Relaxed crystal structures

Rb2TlInF6 (Fm-3m), relaxed in HSE06:
{"group": "Fm-3m", "cell": {"a": 9.44}, "sites": [["Rb", "8c", 0.25, 0.25, 0.25], ["Tl", "4a", 0, 0, 0], ["In", "4b", 0.5, 0.5, 0.5], ["F", "24e", 0.2801, 0, 0]]}

NaTl2InF6 (Fm-3m), relaxed in HSE06:
{"group": "Fm-3m", "cell": {"a": 8.769}, "sites": [["Tl", "8c", 0.25, 0.25, 0.25], ["Na", "4a", 0, 0, 0], ["In", "4b", 0.5, 0.5, 0.5], ["F", "24e", 0.2627, 0, 0]]}

InTaF6 (Fm-3m), relaxed in HSE06:
{"group": "Fm-3m", "cell": {"a": 9.49}, "sites": [["In", "4a", 0, 0, 0], ["Ta", "4b", 0.5, 0.5, 0.5], ["F", "24e", 0.2993, 0, 0]]}

Pb2InTaO6 (Fm-3m), relaxed in HSE06:
{"group": "Fm-3m", "cell": {"a": 8.194}, "sites": [["Pb", "8c", 0.25, 0.25, 0.25], ["In", "4a", 0, 0, 0], ["Ta", "4b", 0.5, 0.5, 0.5], ["O", "24e", 0.2593, 0, 0]]}
